Relaxed structures: Pd8Al21 with Co on 2 of 16 Pd sites and Zn on 21 of 42 Al sites

The cell and atoms relaxed within their starting symmetry. The learned potential PET-MAD chose the sites of any additives.

The crystal (Al21Co2Pd14Zn21), relaxed in r2SCAN:
58
Lattice="10.7898 -0.0465 -0.0048 -5.3893 9.4129 -0.0457 -2.7076 -4.7331 8.4771" pbc="T T T"
Zn 4.343 4.817 0.004
Pd 2.67 8.882 0.022
Zn -0.161 3.024 0.08
Zn 2.081 6.146 0.05
Zn 7.248 2.214 0.162
Al 5.407 0.233 0.578
Pd 4.8 2.59 1.253
Zn 2.392 3.581 1.373
Zn 6.472 4.576 1.41
Al -0.163 5.762 1.357
Al 4.155 7.212 1.372
Al -3.661 8.378 1.745
Al -1.668 1.057 1.846
Pd -1.915 3.644 1.778
Pd 0.959 1.407 1.863
Al 7.024 -1.24 2.31
Pd -1.027 8.035 2.333
Co 2.055 5.741 2.51
Zn -2.597 6.019 2.496
Al 3.409 1.001 2.587
Zn 6.766 2.137 2.84
Al 4.291 4.76 2.765
Al 0.375 3.71 2.965
Co -4.966 6.757 3.018
Al -0.022 -0.317 3.698
Al 0.342 6.394 4.05
Al 3.463 7.072 4.007
Zn -4.213 4.606 4.086
Zn 5.518 0.136 4.157
Pd -2.583 0.351 4.156
Pd 4.428 2.637 4.236
Zn 2.58 -1.57 4.327
Zn -2.017 3.096 4.269
Zn 1.702 1.917 4.417
Al 2.478 4.533 4.69
Al 0.326 -2.698 5.489
Zn -4.178 2.2 5.528
Pd 0.148 3.862 5.462
Zn -1.848 5.509 5.514
Zn -0.727 1.351 5.689
Al 7.197 -1.164 5.946
Pd 4.675 -1.593 5.975
Pd 1.307 -0.162 5.968
Al 3.672 0.882 6.017
Al 4.399 3.733 6.545
Pd -2.023 -3.168 6.56
Pd -3.981 4.638 6.7
Al 6.216 -3.549 6.873
Zn -0.916 -0.855 7.024
Al -1.888 3.245 7.024
Zn 1.493 2.353 7.078
Zn 2.39 -2.213 7.178
Pd -2.88 0.877 7.316
Al 5.557 -0.016 7.926
Zn -0.01 -3.303 8.324
Al -4.463 2.721 8.334
Pd 3.745 1.99 8.404
Zn 2.626 4.523 8.388
